Relaxed structures: In0.5Ga0.5As0.9375Sb0.0625/Al0.625Ga0.375As0.5Sb0.5 on InP(001)

Each layer is strained to the substrate's lattice, and an alloy is one quasirandom cell.

A superlattice of the two layers (Al13As35Ga21In14Sb13), relaxed in r2SCAN:
96
Lattice="8.3226 0 0 0 8.3226 0 0 0 35.448" pbc="T T T"
Ga 4.14 4.26 0.656
In 4.118 8.231 0.737
In 0.013 4.193 0.769
In 0.056 8.291 0.819
As 6.105 4.191 2.131
As 2.209 4.274 2.215
As 6.228 8.314 2.269
As 2.109 8.211 2.404
In 6.187 2.131 3.745
In 2.125 2.134 3.755
Ga 2.129 6.187 3.779
In 6.206 6.207 3.79
As 0.112 6.129 5.186
As 8.316 2.193 5.269
As 4.056 6.234 5.305
As 4.157 2.082 5.373
Ga 0.038 4.19 6.683
Ga 4.129 4.167 6.674
In 0.035 8.294 6.69
Ga 4.118 8.312 6.682
As 6.226 4.238 7.978
As 2.102 4.147 8.091
As 6.116 8.237 8.085
As 2.201 0.021 8.199
Ga 6.103 6.196 9.436
Ga 2.127 2.123 9.549
In 6.21 2.116 9.543
Ga 2.198 6.208 9.466
Sb 8.304 6.241 10.827
As 0.113 2.087 10.943
As 4.158 6.127 10.95
As 4.059 2.194 11.064
In 0.037 0.047 12.548
Ga 4.118 4.192 12.503
In 4.138 8.291 12.462
In 0.039 4.122 12.561
As 6.13 4.144 13.93
As 6.227 0.028 14.02
As 2.189 4.258 14.06
As 2.11 8.224 14.104
In 2.11 2.079 15.542
Ga 2.107 6.243 15.534
In 6.229 6.221 15.516
In 6.212 2.113 15.573
As 0.105 6.241 16.983
As 4.067 6.246 17.023
As 0.015 2.087 17.112
As 4.147 2.066 17.151
Ga 0.099 4.206 18.399
Al 4.058 4.181 18.386
Al 0.024 8.288 18.412
Ga 4.139 8.291 18.442
As 2.092 4.185 19.838
As 2.079 8.303 19.811
As 6.241 8.268 19.78
Sb 6.241 4.194 19.86
Ga 2.084 2.073 21.149
Ga 6.245 1.941 21.221
Al 2.154 6.257 21.217
Ga 6.173 6.363 21.344
As 4.117 6.297 22.713
Sb 0.029 2.033 22.761
Sb 4.139 2.049 22.752
Sb 0.033 6.284 22.79
Al 4.156 4.301 24.147
Al 8.312 4.153 24.301
Al 4.053 8.204 24.27
Ga 0.118 0.002 24.402
Sb 2.123 4.188 25.814
Sb 6.186 4.205 25.823
As 2.131 8.277 25.811
Sb 6.217 8.291 25.8
Al 2.192 1.953 27.232
Al 6.109 2.074 27.349
Al 2.085 6.352 27.344
Al 6.249 6.261 27.461
As 4.129 6.281 28.749
Sb 0.027 2.046 28.758
As 4.111 2.035 28.758
As 0.042 6.298 28.772
Al 4.05 4.162 30.043
Ga 0.12 4.268 30.163
Ga 4.155 8.313 30.184
Al 0.005 8.221 30.315
Sb 6.215 4.177 31.549
As 2.134 4.196 31.568
As 2.135 8.288 31.613
As 6.187 8.277 31.621
Ga 2.106 2.093 32.904
Ga 6.225 1.992 33.007
Al 2.217 6.229 33.007
Ga 6.096 6.296 33.096
Sb 0.01 6.264 34.43
Sb 0.039 2.058 34.48
Sb 4.128 2.142 34.553
As 4.127 6.18 34.561
